Relaxed structures from a DFT study of interstitial Hf in Si (Fd-3m)

They can include metastable forms and reference structures, such as a clean host or a free molecule. Learned potentials proposed many of the starting structures, and made any amorphous part.

A periodic cell (HfSi256, charge +2, net moment 2 μB), relaxed in r2SCAN:
257
Lattice="-10.8885 10.8885 10.8885 10.8885 -10.8885 10.8885 10.8885 10.8885 -10.8885" pbc="T T T"
Si 9.513 6.791 -6.788
Si 8.157 8.16 -5.437
Si 9.523 4.076 -4.077
Si 6.797 6.799 -4.076
Si 9.513 9.51 -4.068
Si 6.781 12.23 -4.058
Si 12.231 6.772 -4.05
Si 10.888 2.718 -2.72
Si 8.166 5.443 -2.72
Si 13.616 5.426 -2.703
Si 5.442 8.167 -2.72
Si 10.889 8.164 -2.706
Si 2.716 10.89 -2.718
Si 8.165 10.889 -2.707
Si 5.432 13.615 -2.71
Si 9.527 1.359 -1.36
Si 6.807 4.081 -1.359
Si 12.243 4.074 -1.351
Si 4.081 6.808 -1.358
Si 9.523 6.8 -1.354
Si 1.358 9.529 -1.359
Si 6.802 9.522 -1.355
Si 4.078 12.245 -1.356
Si 1.366 14.966 -1.363
Si 2.799 2.789 -0.067
Si 5.458 0 0
Si 10.888 0.001 0.001
Si 8.17 2.723 0
Si 13.607 2.717 0.005
Si 10.888 5.443 0.004
Si 5.455 5.456 -0.004
Si 2.722 8.171 0
Si 8.168 8.167 0.004
Si -0.001 10.889 0.001
Si 5.444 10.889 0.002
Si 2.72 13.607 0.003
Si -0.001 16.318 0
Si 17.66 1.388 1.335
Si 1.408 1.469 1.254
Si 1.378 17.679 1.348
Si 9.53 -1.361 1.361
Si 14.961 -1.361 1.362
Si 6.814 1.36 1.362
Si 12.245 1.359 1.364
Si 4.107 4.107 1.381
Si 9.527 4.083 1.363
Si 14.96 4.091 1.358
Si 1.36 6.815 1.362
Si 6.809 6.81 1.366
Si 12.245 6.807 1.363
Si -1.359 9.531 1.364
Si 4.083 9.528 1.362
Si 9.526 9.528 1.364
Si 1.36 12.247 1.361
Si 6.805 12.248 1.362
Si -1.361 14.962 1.362
Si 4.088 14.965 1.358
Si 5.46 -2.725 2.724
Si 10.888 -2.722 2.721
Hf 0.006 -0.007 2.73
Si 2.779 -0.025 2.747
Si 8.172 0 2.723
Si 13.603 -0.002 2.724
Si 18.941 0.001 2.721
Si 5.458 2.722 2.722
Si 10.888 2.722 2.722
Si 16.313 2.73 2.723
Si -0.002 2.836 2.721
Si 8.167 5.444 2.722
Si 13.604 5.447 2.723
Si 2.728 5.464 2.723
Si 0.001 8.173 2.724
Si 5.447 8.171 2.722
Si 10.886 8.167 2.723
Si -2.722 10.889 2.722
Si 2.721 10.888 2.721
Si 8.166 10.889 2.722
Si -0.001 13.604 2.723
Si 5.445 13.607 2.723
Si -2.723 16.318 2.722
Si 2.724 16.317 2.724
Si 0.024 18.998 2.747
Si 9.528 -4.082 4.08
Si 6.814 -1.361 4.083
Si 12.246 -1.363 4.085
Si 17.661 -1.385 4.107
Si 4.097 1.375 4.101
Si 9.53 1.361 4.083
Si 14.961 1.361 4.083
Si -1.469 1.469 4.131
Si 1.384 4.115 4.107
Si 6.81 4.086 4.089
Si 12.248 4.082 4.081
Si -1.362 6.815 4.083
Si 4.09 6.816 4.088
Si 9.527 6.805 4.083
Si -4.083 9.529 4.081
Si 1.362 9.53 4.085
Si 6.806 9.53 4.082
Si -1.362 12.247 4.083
Si 4.081 12.248 4.08
Si -4.086 14.966 4.089
Si 1.36 14.962 4.083
Si 1.484 -1.485 4.208
Si 10.888 -5.441 5.439
Si 16.33 -5.446 5.444
Si 8.171 -2.722 5.445
Si 13.606 -2.723 5.445
Si 5.46 -0.001 5.448
Si 10.888 0.001 5.444
Si 8.169 2.72 5.444
Si 13.605 2.723 5.446
Si 5.445 5.446 5.444
Si 10.887 5.441 5.44
Si -2.724 8.171 5.446
Si 2.722 8.17 5.445
Si 8.165 8.165 5.44
Si -5.442 10.89 5.44
Si -0.002 10.888 5.444
Si 5.44 10.888 5.439
Si -2.72 13.607 5.444
Si 2.722 13.605 5.445
Si 0 16.317 5.448
Si 2.823 -2.824 5.547
Si 0.024 -0.025 5.502
Si 16.312 0 5.451
Si 2.728 2.731 5.451
Si -2.79 2.789 5.522
Si -0.001 5.464 5.451
Si 6.809 -4.081 6.804
Si 12.243 -4.081 6.803
Si 9.528 -1.357 6.804
Si 14.96 -1.365 6.813
Si 4.115 -1.343 6.839
Si 1.378 1.375 6.82
Si 6.811 1.365 6.811
Si 12.248 1.36 6.806
Si -1.342 4.107 6.83
Si 4.089 4.09 6.812
Si 9.531 4.078 6.801
Si 14.968 4.081 6.804
Si -4.082 6.808 6.804
Si 1.365 6.816 6.813
Si 6.807 6.807 6.803
Si 12.253 6.798 6.795
Si -1.361 9.528 6.806
Si 4.08 9.533 6.803
Si 9.527 9.528 6.796
Si -4.079 12.245 6.801
Si 1.357 12.248 6.804
Si 6.797 12.253 6.795
Si 4.081 14.967 6.804
Si 10.888 8.16 8.147
Si 8.158 10.888 8.148
Si 8.168 -5.442 8.164
Si 13.615 -5.436 8.158
Si 5.462 -2.729 8.185
Si 10.888 -2.716 8.164
Si 2.724 -0.001 8.183
Si 8.169 0 8.168
Si -0.001 2.722 8.181
Si 5.445 2.722 8.168
Si 10.888 2.72 8.167
Si 2.72 5.446 8.168
Si 8.161 5.432 8.155
Si 13.609 5.443 8.165
Si -2.727 5.456 8.179
Si -5.443 8.167 8.165
Si -0.002 8.171 8.17
Si 5.435 8.161 8.158
Si -2.721 10.889 8.167
Si 2.716 10.888 8.164
Si -5.433 13.615 8.155
Si 5.441 13.608 8.164
Si 6.795 -6.795 9.518
Si 12.233 -6.786 9.509
Si 4.081 -4.081 9.532
Si 9.523 -4.072 9.52
Si 1.36 -1.361 9.537
Si 6.814 -1.356 9.537
Si -1.361 1.36 9.537
Si 4.088 1.365 9.535
Si 9.529 1.361 9.528
Si -4.082 4.081 9.531
Si 1.366 4.086 9.534
Si 6.806 4.081 9.53
Si -6.799 6.799 9.521
Si -1.357 6.81 9.533
Si 4.08 6.807 9.53
Si 9.546 6.781 9.504
Si -4.078 9.522 9.525
Si 1.359 9.53 9.529
Si 6.786 9.543 9.509
Si -6.781 12.23 9.504
Si 4.072 12.253 9.52
Si 8.098 8.089 10.822
Si 8.154 -8.154 10.877
Si 5.441 -5.442 10.892
Si 10.888 -5.425 10.881
Si 2.722 -2.722 10.895
Si 8.171 -2.719 10.894
Si -0.001 0 10.896
Si 5.445 0 10.893
Si -2.724 2.723 10.893
Si 2.72 2.72 10.892
Si 8.165 2.718 10.888
Si -5.444 5.443 10.89
Si -0.001 5.444 10.891
Si 5.432 5.432 10.884
Si -8.161 8.16 10.88
Si -2.719 8.167 10.892
Si 2.717 8.165 10.888
Si 5.424 10.888 10.881
Si 9.419 9.48 12.143
Si 9.5 -6.772 12.224
Si 6.797 -4.072 12.247
Si -4.077 6.8 12.246
Si -6.792 9.51 12.236
Si 4.081 -1.357 12.251
Si 1.36 1.361 12.253
Si 6.805 1.361 12.252
Si -1.36 4.083 12.25
Si 4.078 4.078 12.255
Si 1.359 6.805 12.251
Si 6.781 6.781 12.27
Si 8.158 -5.425 13.611
Si 5.44 -2.716 13.612
Si 2.721 0.001 13.611
Si -0.001 2.722 13.611
Si 5.444 2.72 13.611
Si -2.719 5.443 13.611
Si 2.716 5.441 13.61
Si 5.424 8.16 13.611
Si 6.786 -6.786 14.956
Si 4.08 -4.081 14.967
Si 1.362 -1.363 14.969
Si -1.359 1.359 14.969
Si 4.083 1.36 14.971
Si -4.075 4.074 14.967
Si 1.358 4.082 14.971
Si -6.773 6.772 14.954
Si 4.072 6.798 14.977
Si 5.435 -5.436 16.338
Si 2.722 -2.723 16.329
Si 0.001 -0.002 16.327
Si -2.718 2.717 16.33
Si 2.722 2.723 16.328
Si -5.427 5.426 16.34
Si 4.09 -1.365 17.684
Si 1.36 1.361 17.685
Si -1.365 4.091 17.683
Si 4.081 4.081 17.692
Si 2.728 0 19.035
Si -0.001 2.73 19.036
Si 1.384 -1.385 20.385
Si -1.388 1.388 20.383
Si -0.002 0.001 21.664

A periodic cell (HfSi256, charge +1, net moment 3 μB), relaxed in r2SCAN:
257
Lattice="-10.8885 10.8885 10.8885 10.8885 -10.8885 10.8885 10.8885 10.8885 -10.8885" pbc="T T T"
Si 9.509 6.787 -6.788
Si 6.786 9.511 -6.788
Si 8.158 8.16 -5.437
Si 9.523 4.076 -4.077
Si 6.799 6.8 -4.077
Si 12.232 6.784 -4.061
Si 9.51 9.511 -4.064
Si 6.783 12.233 -4.061
Si 10.887 2.719 -2.719
Si 16.33 2.722 -2.724
Si 8.165 5.443 -2.72
Si 13.612 5.434 -2.712
Si 5.441 8.167 -2.72
Si 10.884 8.163 -2.708
Si 2.717 10.888 -2.719
Si 8.162 10.886 -2.708
Si 5.433 13.614 -2.712
Si 9.526 1.359 -1.359
Si 14.963 1.365 -1.366
Si 6.806 4.082 -1.359
Si 12.244 4.079 -1.356
Si 4.08 6.808 -1.359
Si 9.523 6.8 -1.353
Si 1.357 9.528 -1.359
Si 6.799 9.525 -1.353
Si 4.077 12.246 -1.356
Si 2.788 2.79 -0.067
Si 10.887 0.001 0.002
Si 16.318 0.004 -0.003
Si 8.167 2.722 0.001
Si 13.606 2.721 0.002
Si 10.887 5.442 0.004
Si 5.453 5.455 -0.002
Si 2.72 8.169 0.001
Si 8.167 8.168 0.003
Si -0.001 10.889 0.002
Si 5.441 10.888 0.004
Si 2.72 13.608 0.002
Si 0.002 16.319 -0.003
Si 17.674 1.379 1.345
Si 1.451 1.452 1.271
Si 1.377 17.676 1.344
Si 9.528 -1.36 1.362
Si 14.966 -1.36 1.362
Si 6.809 1.361 1.362
Si 12.246 1.361 1.362
Si 4.104 4.105 1.378
Si 9.526 4.082 1.364
Si 14.963 4.089 1.358
Si 1.359 6.811 1.362
Si 6.809 6.811 1.366
Si 12.246 6.807 1.362
Si -1.362 9.53 1.362
Si 4.081 9.528 1.364
Si 9.527 9.528 1.363
Si 1.36 12.248 1.362
Si 6.806 12.248 1.361
Si -1.361 14.967 1.362
Si 4.088 14.964 1.358
Si 10.887 -2.72 2.722
Si 16.318 -2.725 2.726
Hf -0.001 0 2.722
Si 2.8 0 2.723
Si 8.169 0.001 2.723
Si 13.606 0.001 2.722
Si 18.975 0 2.722
Si 5.457 2.726 2.726
Si 10.887 2.721 2.723
Si 16.318 2.727 2.72
Si -0.001 2.802 2.722
Si 8.169 5.447 2.723
Si 13.605 5.447 2.722
Si 2.725 5.459 2.726
Si -0.001 8.171 2.723
Si 5.446 8.171 2.723
Si 10.887 8.168 2.723
Si -2.722 10.889 2.723
Si 2.72 10.889 2.723
Si 8.167 10.889 2.722
Si -0.001 13.607 2.723
Si 5.446 13.607 2.722
Si -2.727 16.319 2.725
Si 2.725 16.319 2.719
Si -0.001 18.976 2.723
Si 9.527 -4.081 4.081
Si 14.963 -4.088 4.087
Si 6.809 -1.36 4.083
Si 12.247 -1.36 4.083
Si 4.1 1.378 4.1
Si 9.528 1.361 4.083
Si 14.966 1.361 4.083
Si 1.377 4.102 4.1
Si 6.812 4.089 4.087
Si 12.248 4.082 4.081
Si -1.361 6.811 4.083
Si 4.088 6.813 4.087
Si 9.529 6.807 4.083
Si -4.083 9.528 4.081
Si 1.359 9.53 4.083
Si 6.806 9.53 4.083
Si -1.362 12.248 4.083
Si 4.081 12.25 4.081
Si 1.359 14.967 4.083
Si 1.45 -1.452 4.174
Si -1.452 1.452 4.174
Si 10.887 -5.441 5.441
Si 16.33 -5.446 5.444
Si 8.168 -2.721 5.444
Si 13.607 -2.72 5.443
Si 5.457 0.003 5.448
Si 10.887 0 5.444
Si 16.318 -0.003 5.448
Si 8.168 2.721 5.443
Si 13.607 2.722 5.444
Si 5.445 5.446 5.444
Si 10.888 5.442 5.441
Si 0.002 5.458 5.448
Si -2.723 8.169 5.444
Si 2.72 8.17 5.443
Si 8.166 8.167 5.442
Si -5.443 10.888 5.441
Si -0.001 10.889 5.444
Si 5.441 10.89 5.441
Si -2.722 13.608 5.443
Si 2.72 13.609 5.444
Si -0.004 16.319 5.448
Si 2.789 -2.79 5.512
Si -0.001 0 5.524
Si 2.728 2.729 5.451
Si -2.79 2.79 5.512
Si 9.523 -6.799 6.798
Si 6.806 -4.081 6.804
Si 12.244 -4.078 6.801
Si 9.526 -1.358 6.804
Si 14.963 -1.364 6.811
Si 4.104 -1.344 6.827
Si 1.377 1.378 6.824
Si 6.812 1.365 6.811
Si 12.248 1.359 6.804
Si -1.345 4.105 6.827
Si 4.087 4.089 6.811
Si 9.53 4.079 6.801
Si 14.969 4.082 6.804
Si -4.082 6.808 6.804
Si 1.363 6.813 6.811
Si 6.806 6.807 6.804
Si 12.252 6.8 6.798
Si -1.36 9.528 6.804
Si 4.077 9.532 6.801
Si 9.527 9.529 6.801
Si -4.08 12.246 6.801
Si 1.357 12.25 6.804
Si 6.799 12.253 6.798
Si 4.08 14.97 6.804
Si 8.165 -5.442 8.165
Si 13.612 -5.433 8.157
Si 5.453 -2.725 8.177
Si 10.887 -2.718 8.164
Si 2.725 0.003 8.18
Si 8.169 0.001 8.169
Si 0.002 2.726 8.18
Si 5.445 2.722 8.169
Si 10.888 2.719 8.164
Si 2.721 5.447 8.169
Si 8.162 5.434 8.157
Si 13.609 5.443 8.165
Si -2.726 5.455 8.177
Si -5.443 8.167 8.165
Si 0 8.171 8.169
Si 5.433 8.164 8.157
Si 10.89 8.163 8.153
Si -2.719 10.888 8.164
Si 2.717 10.89 8.164
Si 8.162 10.892 8.153
Si -5.435 13.614 8.157
Si 9.509 -9.51 9.509
Si 6.799 -6.8 9.522
Si 12.231 -6.783 9.506
Si 4.08 -4.081 9.53
Si 9.523 -4.075 9.522
Si 1.359 -1.36 9.533
Si 6.809 -1.357 9.533
Si -1.361 1.361 9.533
Si 4.088 1.365 9.535
Si 9.529 1.361 9.529
Si -4.082 4.082 9.53
Si 1.363 4.089 9.535
Si 6.806 4.081 9.53
Si 12.252 4.076 9.522
Si -6.801 6.8 9.523
Si -1.358 6.811 9.533
Si 4.08 6.807 9.53
Si 9.543 6.784 9.506
Si -4.077 9.525 9.522
Si 1.36 9.53 9.529
Si 6.783 9.545 9.506
Si -6.785 12.233 9.506
Si 8.098 8.099 10.821
Si 8.158 -8.159 10.882
Si 5.441 -5.442 10.889
Si 10.884 -5.43 10.885
Si 2.72 -2.722 10.891
Si 8.167 -2.719 10.89
Si -0.001 0 10.893
Si 5.445 0.001 10.893
Si -2.722 2.722 10.891
Si 2.72 2.721 10.892
Si 8.166 2.72 10.89
Si -5.443 5.443 10.889
Si 0 5.447 10.893
Si 5.433 5.434 10.886
Si -8.161 8.16 10.882
Si -2.72 8.168 10.89
Si 2.719 8.167 10.889
Si -5.432 10.886 10.885
Si 9.509 -6.787 12.233
Si 6.799 -4.075 12.247
Si -4.077 6.8 12.247
Si 9.436 9.437 12.159
Si -6.788 9.511 12.233
Si 4.081 -1.358 12.25
Si 1.359 1.361 12.252
Si 6.805 1.361 12.253
Si -1.36 4.082 12.25
Si 4.077 4.079 12.254
Si 1.36 6.807 12.252
Si 6.782 6.784 12.267
Si 8.162 -5.43 13.608
Si 5.441 -2.718 13.61
Si 2.72 0 13.611
Si -0.001 2.721 13.611
Si 5.441 2.718 13.612
Si -2.719 5.442 13.61
Si 2.717 5.442 13.612
Si -5.432 8.163 13.608
Si 6.783 -6.783 14.955
Si 4.077 -4.078 14.968
Si 1.359 -1.36 14.97
Si -1.362 1.361 14.97
Si 4.081 1.359 14.972
Si -4.079 4.079 14.968
Si 1.358 4.082 14.972
Si 6.799 4.076 14.975
Si -6.785 6.784 14.955
Si 5.433 -5.433 16.336
Si 2.72 -2.72 16.33
Si -0.001 0 16.329
Si -2.722 2.721 16.33
Si 2.72 2.722 16.331
Si -5.435 5.434 16.336
Si 4.088 -1.364 17.687
Si 1.359 1.361 17.689
Si 4.08 4.082 17.692
Si 2.725 -0.003 19.042
Si -0.004 2.727 19.042
Si 1.377 -1.378 20.398
Si -0.001 0 21.698

A periodic cell (HfSi256, net moment 2 μB), relaxed in r2SCAN:
257
Lattice="-10.8885 10.8885 10.8885 10.8885 -10.8885 10.8885 10.8885 10.8885 -10.8885" pbc="T T T"
Si 9.515 6.798 -6.794
Si 6.797 9.517 -6.794
Si 5.441 5.443 -5.442
Si 13.666 8.102 -5.38
Si 8.161 8.163 -5.44
Si 10.881 10.883 -5.399
Si 8.101 13.668 -5.38
Si 9.523 4.078 -4.079
Si 6.801 6.803 -4.08
Si 12.23 6.783 -4.06
Si 4.077 9.524 -4.078
Si 9.515 9.517 -4.075
Si 6.781 12.231 -4.06
Si 10.886 2.72 -2.72
Si 16.329 2.724 -2.724
Si 8.164 5.443 -2.72
Si 13.61 5.434 -2.711
Si 5.441 8.165 -2.72
Si 10.881 8.166 -2.712
Si 2.719 10.887 -2.72
Si 8.164 10.882 -2.712
Si 5.432 13.611 -2.711
Si 2.722 16.331 -2.724
Si 9.526 1.359 -1.36
Si 14.967 1.364 -1.364
Si 6.805 4.081 -1.359
Si 12.245 4.077 -1.354
Si 4.08 6.806 -1.359
Si 9.523 6.801 -1.356
Si 1.358 9.528 -1.36
Si 6.8 9.524 -1.356
Si 4.075 12.247 -1.354
Si 1.363 14.968 -1.363
Si 10.888 0.001 0.002
Si 16.325 0.006 0.001
Si 8.166 2.721 0.002
Si 13.608 2.719 0.003
Si 2.77 2.772 -0.049
Si 5.448 5.449 0
Si 10.886 5.442 0.003
Si 2.719 8.167 0.002
Si 8.164 8.165 0.003
Si 0 10.889 0.002
Si 5.441 10.887 0.003
Si 10.886 10.887 0.002
Si 2.718 13.609 0.003
Si 0.005 16.327 0.001
Si 1.435 1.435 1.287
Si 9.528 -1.36 1.361
Si 14.97 -1.359 1.363
Si 6.806 1.36 1.363
Si 12.248 1.359 1.364
Si 17.691 1.369 1.353
Si 4.097 4.098 1.379
Si 9.526 4.082 1.363
Si 14.967 4.086 1.359
Si 1.359 6.807 1.363
Si 6.806 6.808 1.366
Si 12.247 6.807 1.36
Si -1.361 9.529 1.362
Si 4.081 9.528 1.363
Si 9.525 9.527 1.362
Si 1.358 12.249 1.364
Si 6.805 12.248 1.36
Si -1.36 14.971 1.363
Si 4.085 14.968 1.359
Si 1.368 17.693 1.354
Si 10.888 -2.72 2.722
Si 16.322 -2.723 2.729
Hf 0.005 0.006 2.717
Si 2.825 -0.017 2.739
Si 8.168 0 2.722
Si 13.608 -0.002 2.724
Si 19.009 -0.006 2.728
Si 5.456 2.728 2.729
Si 10.888 2.72 2.722
Si 16.325 2.722 2.716
Si -0.018 2.825 2.739
Si 8.17 5.448 2.724
Si 13.608 5.446 2.72
Si 2.727 5.457 2.729
Si -0.001 8.169 2.722
Si 5.447 8.171 2.724
Si 10.888 8.168 2.722
Si -2.721 10.889 2.721
Si 2.719 10.889 2.722
Si 8.167 10.889 2.722
Si -0.003 13.609 2.724
Si 5.444 13.609 2.72
Si -2.724 16.323 2.729
Si 2.721 16.326 2.716
Si -0.007 19.01 2.728
Si 9.526 -4.08 4.08
Si 14.965 -4.088 4.087
Si 6.805 -1.359 4.082
Si 12.248 -1.362 4.084
Si 4.103 1.379 4.102
Si 9.528 1.361 4.082
Si 14.97 1.36 4.082
Si 1.378 4.104 4.102
Si 6.814 4.09 4.087
Si 12.249 4.08 4.08
Si -1.36 6.806 4.082
Si 4.089 6.815 4.087
Si 9.53 6.808 4.084
Si -4.081 9.527 4.08
Si 1.36 9.529 4.082
Si 6.807 9.531 4.084
Si -1.363 12.249 4.084
Si 4.079 12.251 4.079
Si -4.089 14.967 4.087
Si 1.359 14.971 4.082
Si 1.484 -1.435 4.157
Si -1.436 1.484 4.158
Si 10.885 -5.441 5.44
Si 8.165 -2.72 5.442
Si 13.607 -2.723 5.446
Si 5.455 0.007 5.45
Si 10.888 0.001 5.443
Si 16.322 -0.006 5.446
Si 2.728 2.729 5.449
Si 8.169 2.721 5.445
Si 13.61 2.72 5.443
Si 5.445 5.447 5.445
Si 10.89 5.44 5.439
Si 0.006 5.456 5.45
Si -2.721 8.166 5.442
Si 2.72 8.17 5.445
Si 8.168 8.169 5.445
Si 13.608 8.166 5.441
Si -5.442 10.887 5.44
Si 0 10.889 5.443
Si 5.439 10.891 5.439
Si -2.724 13.608 5.446
Si 2.719 13.611 5.442
Si 8.165 13.61 5.441
Si -0.007 16.323 5.446
Si 6.805 -4.081 6.803
Si 12.244 -4.081 6.803
Si 9.526 -1.357 6.803
Si 4.099 -1.345 6.823
Si 1.368 1.369 6.807
Si 6.813 1.364 6.814
Si 12.249 1.359 6.804
Si -1.346 4.1 6.823
Si 4.086 4.087 6.809
Si 9.531 4.079 6.802
Si 14.969 4.081 6.804
Si -4.082 6.806 6.803
Si 1.362 6.814 6.813
Si 6.807 6.808 6.805
Si 12.251 6.798 6.797
Si -1.358 9.527 6.803
Si 4.078 9.532 6.801
Si 9.528 9.529 6.805
Si -4.082 12.245 6.803
Si 1.358 12.25 6.804
Si 6.796 12.252 6.796
Si 4.08 14.971 6.803
Si 8.164 -5.442 8.164
Si 13.61 -5.439 8.162
Si 5.451 -2.722 8.174
Si 10.885 -2.717 8.163
Si 2.721 0.006 8.173
Si 8.171 0.002 8.171
Si 0.005 2.722 8.173
Si 5.446 2.723 8.169
Si 10.89 2.72 8.166
Si 2.722 5.447 8.169
Si 8.165 5.437 8.159
Si -2.723 5.452 8.174
Si -5.443 8.165 8.164
Si 0.001 8.172 8.171
Si 5.435 8.167 8.159
Si 10.894 8.161 8.155
Si -2.718 10.887 8.163
Si 2.719 10.891 8.165
Si 8.16 10.895 8.154
Si -5.44 13.611 8.162
Si 6.8 -6.801 9.524
Si 12.231 -6.791 9.513
Si 4.08 -4.081 9.529
Si 9.523 -4.074 9.521
Si 1.359 -1.359 9.528
Si 6.808 -1.356 9.532
Si -1.36 1.36 9.528
Si 4.085 1.364 9.531
Si 9.53 1.362 9.531
Si -4.082 4.081 9.529
Si 1.363 4.086 9.531
Si 6.806 4.082 9.53
Si -6.803 6.802 9.524
Si -1.358 6.809 9.532
Si 4.081 6.807 9.53
Si 9.543 6.788 9.51
Si -4.075 9.524 9.521
Si 1.361 9.531 9.53
Si 6.787 9.544 9.51
Si -6.792 12.232 9.513
Si 8.101 8.102 10.832
Si 10.87 10.872 10.786
Si 8.161 -8.159 10.881
Si 5.441 -5.442 10.887
Si 10.881 -5.432 10.883
Si 2.719 -2.72 10.888
Si 8.165 -2.719 10.89
Si 5.444 0.003 10.891
Si -2.721 2.72 10.888
Si 2.718 2.719 10.89
Si 8.167 2.723 10.891
Si -5.443 5.442 10.888
Si 0.002 5.445 10.891
Si 5.432 5.434 10.889
Si -8.16 8.162 10.882
Si -2.72 8.166 10.89
Si 2.721 8.168 10.891
Si -5.433 10.882 10.883
Si 9.452 9.453 12.127
Si 9.508 -6.784 12.232
Si 6.796 -4.074 12.247
Si 4.079 -1.357 12.249
Si -1.358 4.08 12.249
Si -4.075 6.797 12.247
Si -6.785 9.509 12.232
Si 1.358 1.359 12.25
Si 6.805 1.362 12.252
Si 4.075 4.077 12.253
Si 1.361 6.807 12.252
Si 6.781 6.783 12.269
Si 8.16 -5.432 13.604
Si 5.439 -2.716 13.609
Si 2.719 0.001 13.611
Si 0 2.72 13.61
Si 5.441 2.72 13.612
Si -2.718 5.44 13.609
Si 2.719 5.442 13.612
Si -5.433 8.161 13.604
Si 6.787 -6.788 14.956
Si 4.078 -4.079 14.967
Si 1.36 -1.36 14.971
Si -1.361 1.361 14.971
Si 4.081 1.359 14.972
Si -4.08 4.079 14.967
Si 1.358 4.082 14.972
Si -6.789 6.788 14.956
Si 5.435 -5.437 16.333
Si -0.001 0 16.331
Si 2.719 2.721 16.333
Si -5.438 5.437 16.333
Si 4.089 -1.364 17.685
Si 1.359 1.36 17.693
Si -1.366 4.09 17.685
Si 4.08 4.081 17.693
Si 2.727 -0.007 19.043
Si -0.008 2.728 19.043
Si 1.378 -1.379 20.395
Si -1.381 1.379 20.395
